Relaxed structures: Fm-3m KCl(100) on I-42m Cu2CdGeTe4(001)

2 cells of KCl(100) on 1 of Cu2CdGeTe4(001), with [010] along [100]; the film is strained by −1.4% and −1.4% in the plane and +0.5% along its normal. The learned potential PET-MAD placed the film on the substrate, for up to three pairs of terminations. DFT then relaxed up to 6 Å on each side of the interface, with the rest of the substrate held and the rest of the film rigid, and the same atoms of each slab alone.

The strained slab of Fm-3m KCl(100) alone (12 Cl and 12 K atoms), relaxed in r2SCAN+rVV10:
24
Lattice="6.1527 0 0 0 6.1527 0 0 0 28.8" pbc="T T F"
K 3.028 3.009 6.593
Cl 6.104 3.009 6.567
Cl 3.029 6.084 6.577
K 6.105 6.085 6.609
Cl 3.02 2.997 9.703
K 6.098 2.999 9.7
K 3.02 6.074 9.708
Cl 6.096 6.076 9.709
K 3.021 2.997 12.834
Cl 6.097 2.997 12.834
Cl 3.021 6.073 12.834
K 6.097 6.073 12.834
Cl 3.021 2.997 15.971
K 6.097 2.997 15.971
K 3.021 6.073 15.971
Cl 6.097 6.073 15.971
K 3.03 3.003 19.104
Cl 6.104 3.002 19.105
Cl 3.028 6.079 19.105
K 6.107 6.079 19.104
Cl 3.024 3.002 22.233
K 6.101 3.001 22.207
K 3.025 6.077 22.207
Cl 6.101 6.078 22.233
